Relaxed structures: amorphous Hf46Ba32Zr22 oxide

A learned potential made each cell by melting and quenching, and DFT then relaxed it at 0 K.

A cell of the glass, with its volume free (Ba12Hf17O62Zr8), relaxed in r2SCAN+rVV10:
99
Lattice="11.6033 0 0 0 11.6033 0 0 0 11.6033" pbc="T T T"
Hf 6.192 0.748 0.34
O 6.755 5.269 0.297
Zr 9.75 0.311 0.384
O 5.967 2.706 0.35
O 5.768 10.235 0.402
O 2.64 6.735 0.598
Ba 2.36 4.186 0.719
O 11.484 5.786 0.785
Ba 11.032 8.673 0.755
Ba 9.231 4.127 1.148
O 9.073 10.18 1.194
O 4.228 0.574 1.347
Hf 5.918 4.28 1.817
O 2.081 9.734 1.858
Hf 4.291 10.045 1.883
O 9.598 1.695 1.981
O 7.179 0.438 2.05
O 0.186 0.164 2.243
O 0.16 3.619 2.208
O 7.508 8.057 2.257
O 4.159 3.363 2.401
Hf 2.395 7.657 2.372
O 4.301 8.062 2.516
Zr 7.699 10.064 2.745
O 7.373 3.46 2.833
Hf 0.119 5.581 2.904
O 0.302 7.602 2.898
O 2.163 5.74 3.083
O 5.551 5.796 3.07
Hf 3.968 1.515 3.192
Zr 11.313 2.007 3.202
O 9.725 5.616 3.227
O 5.767 9.881 3.219
O 1.896 1.595 3.536
Zr 7.874 1.634 3.581
Zr 1.432 10.85 3.632
O 3.487 11.114 3.602
Zr 6.106 7.658 3.751
O 5.786 1.379 4.11
O 8.608 11.352 4.125
O 2.119 8.797 4.307
O 9.674 2.247 4.424
O 11.197 9.941 4.495
O 7.782 9.012 4.626
Ba 3.859 5.261 4.912
O 0.366 3.153 5.019
Hf 9.175 6.093 5.036
O 0.163 6.023 5.08
Hf 0.372 8.162 5.097
O 3.802 2.507 5.2
O 7.289 6.345 5.16
O 4.926 7.731 5.427
Hf 9.312 10.014 5.486
O 1.525 0.147 5.628
Hf 1.91 2.123 5.746
O 9.962 7.862 5.703
O 7.536 2.013 5.962
Hf 5.562 1.844 6.115
O 9.616 4.5 6.189
Ba 3.508 9.643 6.331
Zr 9.542 2.214 6.466
O 9.941 0.25 6.595
Hf 0.047 4.695 6.612
O 2.063 4.268 6.855
O 0.929 8.854 6.858
O 5.095 0.24 7.11
Ba 6.66 7.898 7.257
O 8.593 9.596 7.285
O 11.351 2.753 7.557
O 2.357 1.791 7.732
O 5.067 2.858 7.837
Ba 0.592 11.37 7.979
O 11.262 5.79 8.206
Ba 10.543 8.374 8.405
O 8.899 2.366 8.493
Ba 7.738 11.536 8.575
Hf 4.048 1.193 8.761
Zr 2.474 3.873 8.856
O 4.016 8.36 8.924
O 3.117 11.062 9.212
O 6.526 9.33 9.416
Hf 10.575 2.944 9.479
O 3.293 5.486 9.673
Ba 6.849 3.705 9.81
O 0.779 4.06 9.922
O 5.477 0.422 9.996
O 3.238 2.482 10.129
O 0.919 7.504 10.092
Hf 4.762 9.94 10.052
O 9.642 4.472 10.255
Hf 2.86 7.403 10.319
Hf 11.177 5.91 10.37
O 9.729 7.235 10.523
O 10.994 10.753 10.769
O 8.072 0.83 11.03
O 10.979 1.781 10.97
O 3.559 9.102 11.43
Ba 7.32 7.763 11.454
Ba 1.705 0.168 11.56

A cell of the glass, with its volume free (Ba12Hf17O62Zr8), relaxed in r2SCAN+rVV10:
99
Lattice="11.571 0 0 0 11.571 0 0 0 11.571" pbc="T T T"
O 8.276 8.628 0.06
O 1.53 10.525 0.117
O 11.249 5.999 0.237
Zr 3.511 10.166 0.208
O 6.172 6.004 0.34
O 6.322 2.517 0.406
O 2.47 8.069 0.584
Ba 0.1 1.245 0.723
O 8.709 6.139 0.938
O 5.352 8.379 0.979
O 10.656 8.428 1.129
O 7.315 10.931 1.149
O 3.709 2.962 1.296
Hf 7.241 7.452 1.438
Hf 9.283 10.17 1.37
Zr 5.118 4.367 1.452
Hf 0.818 9.19 1.557
Zr 7.275 1.281 1.712
O 10.377 3.428 1.753
Hf 10.372 5.375 1.957
O 3.878 5.822 2.063
O 9.246 0.696 2.242
O 3.589 9.993 2.203
Zr 3.574 7.811 2.303
O 11.183 10.568 2.301
O 8.38 8.834 2.747
O 7.92 2.945 2.818
O 1.656 8.165 3.082
O 6.053 0.955 3.232
O 0.287 5.669 3.182
O 5.485 3.704 3.334
O 6.59 7.054 3.296
Hf 9.816 2.4 3.461
Ba 5.985 10.037 3.466
Ba 3.496 1.778 3.586
O 0.15 1.594 3.675
O 9.267 5.88 3.672
O 3.937 8.013 4.39
Hf 6.762 2.476 4.54
Hf 8.229 7.614 4.495
Ba 10.197 10.65 4.678
O 8.553 1.476 4.887
O 10.649 3.65 4.901
Ba 5.113 5.618 4.91
Hf 10.9 5.856 4.933
O 1.06 10.051 5.033
Zr 2.037 8.324 5.138
O 10.18 7.813 5.152
O 2.115 3.82 5.252
O 7.615 9.284 5.403
Hf 0.687 2.384 5.462
O 5.188 2.025 5.751
O 7.308 3.88 5.844
O 1.192 6.564 5.79
O 2.497 1.105 5.851
O 7.44 6.685 6.189
O 11.471 0.756 6.426
O 10.012 5.577 6.838
O 2.778 9.267 6.815
Hf 1.529 11.027 6.768
Hf 2.015 4.939 6.929
O 3.848 5.684 7.133
Ba 5.41 8.797 7.065
Hf 8.014 5.017 7.204
Hf 4.239 1.273 7.392
Ba 9.118 1.445 7.371
O 0.39 3.404 7.363
Ba 9.351 8.2 7.629
O 5.305 11.28 7.619
O 0.27 9.997 7.934
O 2.882 3.48 8.181
O 2.478 0.562 8.326
O 9.034 3.675 8.446
O 6.496 4.971 8.541
O 0.969 5.842 8.481
O 8.979 10.688 8.533
Hf 10.839 4.757 8.661
Zr 4.562 4.575 8.825
Zr 1.282 2.192 9.026
O 5.002 2.298 9.039
Ba 1.85 8.185 9.133
O 6.545 8.02 9.304
O 11.348 0.944 9.426
O 9.484 6.127 9.474
Hf 10.663 10.644 9.49
O 3.85 6.331 9.739
O 10.863 8.636 9.92
O 0.115 3.61 10.061
Ba 6.801 10.57 10.096
O 4.192 9.162 10.16
Hf 5.222 7.454 10.584
O 2.34 2.152 10.734
Ba 7.871 4.259 10.72
O 4.598 4.184 10.844
Hf 4.328 2.121 11.009
Zr 9.894 7.341 11.087
O 9.89 11.077 11.299
O 4.657 0.199 11.464
Ba 1.97 4.987 11.506

A cell of the glass, with its volume free (Ba12Hf17O62Zr8), relaxed in r2SCAN+rVV10:
99
Lattice="11.374 0 0 0 11.374 0 0 0 11.374" pbc="T T T"
O 3.214 4.339 0.018
O 7.334 3.127 0.47
O 9.618 8.036 0.607
O 2.198 8.282 0.576
O 8.228 0.445 0.71
Hf 0.446 1.122 0.662
O 7.977 6.124 0.999
O 10.296 2.374 1.251
O 10.966 5.198 1.27
O 6.91 9.052 1.282
O 0.594 10.739 1.44
O 5.171 7.167 1.519
O 4.006 10.475 1.638
Ba 4.221 2.468 1.709
Ba 2.761 6.12 1.812
Hf 8.169 2.036 1.935
Zr 2.241 9.577 2.042
Zr 9.862 6.724 2.073
Ba 9.07 9.925 2.3
Zr 6.608 6.191 2.506
Hf 5.31 9.03 2.587
O 1.241 2.334 2.717
Hf 11.001 3.782 2.663
O 5.321 4.682 2.831
O 0.068 7.846 2.928
O 6.395 2.077 3.129
O 9.126 3.226 3.31
O 3.446 8.471 3.311
O 8.443 7.408 3.355
O 8.528 0.648 3.499
O 1.376 4.975 3.482
O 10.145 5.391 3.85
O 1.371 10.277 3.876
O 6.092 7.628 4.045
O 5.86 10.467 3.976
O 3.878 3.281 4.426
O 7.338 5.171 4.395
Hf 1.928 3.267 4.541
Zr 5.945 3.632 4.543
Ba 10.941 0.83 4.581
Hf 6.9 0.65 4.672
Hf 0.21 8.867 4.654
O 11.241 3.396 4.792
O 9.857 9.896 4.856
Zr 0.348 5.865 5.095
Ba 3.474 10.947 5.193
Zr 9.236 3.861 5.346
Hf 7.82 7.049 5.291
O 7.625 2.576 5.496
Ba 4.003 6.722 5.524
O 10.222 7.324 5.617
O 1.454 7.557 5.596
O 5.257 1.53 5.79
O 2.18 1.863 5.983
O 1.991 4.723 6.062
O 7.809 11.267 6.326
O 5.327 4.317 6.416
O 0.495 10.12 6.462
O 8.476 5.449 6.576
O 9.86 2.386 6.702
Hf 3.909 2.775 6.818
O 6.226 6.862 6.775
O 10.974 5.146 6.85
O 8.343 8.348 6.877
O 3.647 9.082 6.87
Hf 9.718 9.803 6.891
Hf 8.228 1.585 7.515
Zr 1.814 8.768 7.576
Hf 9.837 6.7 7.783
Ba 6.234 9.428 7.787
Hf 6.777 5.238 7.885
O 7.16 3.233 8.015
Hf 1.292 5.059 8.108
O 10.775 8.492 8.076
O 9.576 11.354 8.152
Ba 0.695 0.992 8.288
O 3.3 4.253 8.323
O 2.189 6.89 8.32
O 3.541 1.605 8.364
O 8.26 6.297 9.042
O 1.973 10.028 9.057
O 6.883 0.637 9.172
O 11.138 6.023 9.172
O 1.032 3.455 9.317
O 8.78 2.148 9.571
O 5.962 4.702 9.65
Hf 3.016 3.021 9.949
Hf 6.628 2.746 10.008
O 5.924 8.236 9.986
O 8.448 9.516 10.04
Ba 4.109 6.535 10.131
Hf 8.729 0.144 10.172
Ba 4.132 10.973 10.269
Ba 9.732 4.368 10.53
O 10.768 0.322 10.582
O 4.839 2.125 10.634
Ba 0.086 8.882 10.561
O 2.128 1.464 11.063
Zr 7.582 7.986 11.053

A cell of the glass, with its volume free (Ba11Hf17O61Zr8), relaxed in r2SCAN+rVV10:
97
Lattice="11.4072 0 0 0 11.4072 0 0 0 11.4072" pbc="T T T"
O 8.351 7.268 0.017
Hf 11.289 10.779 0.04
Ba 9.014 3.03 0.108
Hf 10.236 6.582 0.237
O 0.878 6.041 0.295
O 3.705 10.929 0.287
O 7.324 9.971 0.41
Ba 2.685 1.927 0.649
O 10.496 8.869 0.561
O 0.651 3.396 0.653
O 6.3 3.87 0.92
O 10.51 0.799 1.106
O 3.604 8.09 1.36
O 9.834 4.962 1.525
O 1.105 10.205 1.594
O 5.703 0.974 1.66
Ba 6.437 7.798 1.663
O 4.548 5.635 1.797
Zr 0.411 4.764 2.046
Hf 3.16 10.002 1.97
O 10.975 6.888 2.348
Ba 8.208 0.163 2.383
O 3.886 2.954 2.73
Hf 11.39 8.773 2.651
Hf 5.634 4.113 2.802
O 2.832 0.431 2.866
O 4.967 10.199 2.937
Zr 3.303 6.958 3.043
O 2.116 5.365 3.052
O 2.005 8.655 3.328
O 10.014 10.059 3.283
Zr 4.694 1.054 3.431
O 0.736 3.293 3.521
Ba 0.293 0.782 3.637
O 6.993 5.168 3.764
O 7.456 9.109 3.824
O 6.247 2.502 4.01
O 4.976 7.549 4.051
Zr 2.602 3.665 4.344
Ba 9.419 6 4.418
O 4.422 4.82 4.636
O 11.24 8.448 4.739
Hf 5.686 9.426 4.768
O 8.732 0.356 4.969
O 3.27 1.846 5.14
O 5.366 0.139 5.206
Zr 9.07 9.626 5.185
O 3.591 9.693 5.249
O 2.616 6.992 5.267
Zr 6.754 3.968 5.542
Hf 1.702 8.921 5.451
O 8.648 3.855 5.692
O 1.431 10.955 5.824
Hf 4.672 6.524 5.957
Hf 3.331 0.081 6.241
Hf 7.226 0.772 6.238
O 1.92 4.233 6.154
O 8.862 7.773 6.182
O 7.198 10.105 6.262
O 5.5 8.252 6.564
O 6.176 5.461 6.739
O 10.934 6.045 6.748
O 6.125 2.529 6.886
Hf 1.567 6.063 6.915
O 10.218 9.89 6.866
O 1.142 8.149 7.267
Hf 10.438 7.967 7.424
O 3.584 6.216 7.575
O 8.395 1.402 7.797
O 5.996 0.218 7.899
O 2.798 1.057 7.944
Ba 9.875 3.819 7.85
O 3.695 10.045 7.858
Ba 11.329 0.435 8.038
Ba 3.659 3.462 7.982
Zr 5.918 9.649 8.029
O 1.443 5.704 8.856
Ba 7.431 6.26 8.902
Hf 6.783 1.892 8.967
O 7.44 8.874 9.025
O 0.445 2.874 9.147
O 7.349 3.715 9.402
O 9.984 7.783 9.355
Zr 3.43 11.253 9.471
Ba 2.97 7.563 9.896
O 5.118 9.984 9.933
O 4.802 1.385 10.008
O 9.915 10.67 10.008
O 10.264 5.057 10.242
O 1.451 11.123 10.175
Hf 0.871 4.434 10.274
O 5.31 6.416 10.399
Hf 8.73 9.128 10.504
O 3.132 4.174 10.633
O 7.396 1.043 10.654
Hf 5.861 11.355 11.349
Hf 4.844 4.864 11.384

A cell of the glass, with its volume free (Ba12Hf17O62Zr8), relaxed in r2SCAN+rVV10:
99
Lattice="11.5758 0 0 0 11.5758 0 0 0 11.5758" pbc="T T T"
Zr 8.203 0.533 0.008
O 4.909 7.217 0.006
Hf 5.929 9.147 0.042
O 0.391 1.678 0.053
Hf 8.982 5.971 0.199
O 1.122 10.706 0.186
O 3.923 9.494 0.371
Hf 5.047 1.777 0.494
Hf 5.494 5.353 0.597
O 4.412 3.666 0.724
O 10.121 4.374 0.736
O 7.816 10.169 0.701
O 7.363 4.922 0.958
O 9.634 1.497 1.172
Zr 2.886 11.114 1.218
O 6.907 1.617 1.304
Hf 11.201 0.189 1.388
O 2.221 6.872 1.398
Zr 3.846 7.867 1.879
Hf 8.243 8.626 1.935
O 9.314 6.917 2.022
O 4.252 0.834 2.054
O 6.103 8.644 2.078
O 10.098 9.916 2.131
O 1.466 0.441 2.429
O 4.798 6.053 2.395
Ba 0.183 7.808 2.501
Ba 8.496 3.253 2.562
O 3.163 9.706 2.789
Ba 6.298 11.257 3.148
O 10.757 0.655 3.436
Ba 2.517 4.974 3.573
O 8.156 9.104 3.831
O 3.201 7.513 4.074
O 0.738 9.919 4.138
Hf 9.971 10.434 4.125
Hf 0.964 0.431 4.401
O 4.527 3.551 4.551
O 0.26 6.259 4.606
Ba 5.64 6.962 4.754
O 1.617 2.294 4.916
O 7.532 4.129 4.861
Zr 2.577 9.233 4.854
O 8.45 11.353 5
O 5.916 9.724 5.126
O 3.035 11.498 5.127
Ba 9.261 6.215 5.237
Hf 3.585 1.998 5.267
O 10.004 8.867 5.371
O 5.51 1.215 5.497
Hf 6.143 3.389 5.94
Hf 7.835 9.526 6.01
O 11.269 11.398 5.97
O 2.322 5.19 6.324
O 7.472 7.638 6.445
O 1.281 8.421 6.406
Hf 4.919 10.927 6.36
Hf 0.74 6.442 6.541
O 3.731 9.323 6.55
O 5.433 5.048 6.82
O 10.798 5.033 7.019
Zr 11.108 9.502 7.008
O 3.798 2.655 7.106
Ba 8.979 0.979 7.309
O 6.695 10.792 7.339
Ba 0.664 2.932 7.509
O 9.196 9.989 7.535
O 7.184 2.955 7.65
O 10.602 7.53 7.685
Hf 3.65 4.926 7.772
O 4.365 0.038 8.26
O 1.099 6.237 8.65
O 3.899 6.608 8.649
Ba 6.451 6.931 8.746
O 1.806 0.946 8.765
Ba 2.777 8.834 8.931
O 0.219 10.048 8.882
Hf 10.644 5.865 8.952
O 10.73 1.57 9.205
Zr 3.546 1.752 9.19
O 2.93 3.693 9.231
Hf 6.107 11.297 9.304
Hf 7.16 3.539 9.544
O 8.011 0.085 9.607
O 8.617 5.161 9.649
O 5.993 9.305 9.599
O 11.415 4.173 9.8
O 5.662 1.955 9.915
Zr 0.388 0.174 9.999
Ba 9.364 9.186 9.954
O 5.794 4.813 10.13
O 8.434 2.497 10.64
O 10.484 6.881 10.726
Ba 1.943 5.323 10.908
Zr 10.459 2.843 10.974
O 3.387 0.954 11.098
O 10.182 11.227 11.181
O 5.86 11.306 11.341
O 7.691 7.673 11.548

A cell of the glass, with its volume free (Ba12Hf17O64Zr9), relaxed in r2SCAN+rVV10:
102
Lattice="11.5479 0 0 0 11.5479 0 0 0 11.5479" pbc="T T T"
O 4.92 10.971 0.135
Ba 10.226 11.051 0.053
O 5.867 7.231 0.156
Ba 1.117 5.669 0.413
O 10.904 8.276 0.362
O 7.376 9.815 0.431
O 6.806 4.418 0.533
Ba 3.646 1.618 0.596
Hf 5.308 9.11 0.804
Ba 10.167 3.194 0.892
Zr 5.035 5.49 0.867
Ba 1.652 9.425 0.86
O 8.119 0.798 1.078
Ba 8.388 7.409 1.664
O 0.038 1.178 1.779
Zr 6.757 2.556 1.803
O 3.733 8.42 1.84
O 10.417 5.691 1.877
O 3.248 5.546 1.994
O 4.832 3.519 2.182
O 9.316 9.949 2.521
Hf 7.527 10.995 2.515
O 8.34 3.214 2.646
O 6.044 9.657 2.642
O 5.723 6.311 2.667
O 6.121 0.974 2.811
O 2.719 1.883 3.102
O 1.121 4.368 3.066
O 1.534 7.34 3.174
Zr 0.963 0.793 3.389
Hf 3.087 3.926 3.359
Zr 11.467 5.987 3.445
Zr 3.686 7.215 3.44
O 0.714 10.332 3.388
O 10.755 8.054 4.109
Hf 9.999 10.356 4.338
Ba 4.494 0.067 4.42
O 4.155 5.255 4.443
O 8.313 11.48 4.361
O 8.056 6.748 4.531
Zr 6.348 5.776 4.579
O 3.047 9.316 4.567
O 10.941 0.855 4.666
Zr 1.103 8.622 4.843
Ba 9.249 2.922 4.97
O 5.106 7.562 4.976
O 10.481 5.484 5.082
O 6.934 3.822 5.218
O 2.505 7.069 5.584
O 2.052 0.94 5.654
O 2.503 3.942 5.68
Hf 9.547 7.339 5.76
O 9.078 9.289 5.791
O 0.152 10.245 6
O 4.885 2.012 6.275
Hf 4.021 8.716 6.267
O 5.702 5.522 6.511
Hf 3.677 5.63 6.489
Hf 0.186 0.707 6.623
O 0.026 7.775 6.606
O 5.082 10.275 6.625
Hf 2.961 2.363 6.799
Hf 6.108 3.539 7.015
Ba 7.603 10.982 7.139
O 9.81 1.071 7.17
Ba 0.192 4.996 7.244
O 0.892 2.392 7.585
O 9.023 6.665 7.576
O 9.457 3.794 7.745
O 2.477 9.109 7.682
O 4.212 3.971 7.773
O 4.346 7.302 7.758
Zr 0.389 9.315 7.939
O 2.397 5.619 8.243
O 7.044 2.328 8.404
O 0.776 11.36 8.364
O 6.827 4.938 8.839
O 3.093 2.009 8.89
Hf 9.207 2.042 8.858
Hf 8.905 5.261 9.045
O 10.237 9.286 9.027
Ba 3.89 10.97 9.044
Ba 6.564 7.775 9.181
Zr 2.921 7.513 9.256
O 6.321 10.381 9.307
Hf 1.146 1.548 9.645
Hf 3.156 4.193 9.553
O 0.965 7.996 9.594
O 10.845 5.664 9.726
O 8.498 0.389 9.767
O 10.787 1.822 10.096
Hf 10.451 7.648 10.152
Hf 6.612 3.496 10.26
O 8.661 3.54 10.302
O 8.611 6.879 10.405
O 3.832 8.743 10.491
O 1.656 3.38 10.62
O 3.292 5.989 10.661
O 4.662 3.906 10.787
O 1.754 0.207 10.937
Hf 6.891 11.437 10.883
O 6.184 1.802 11.281
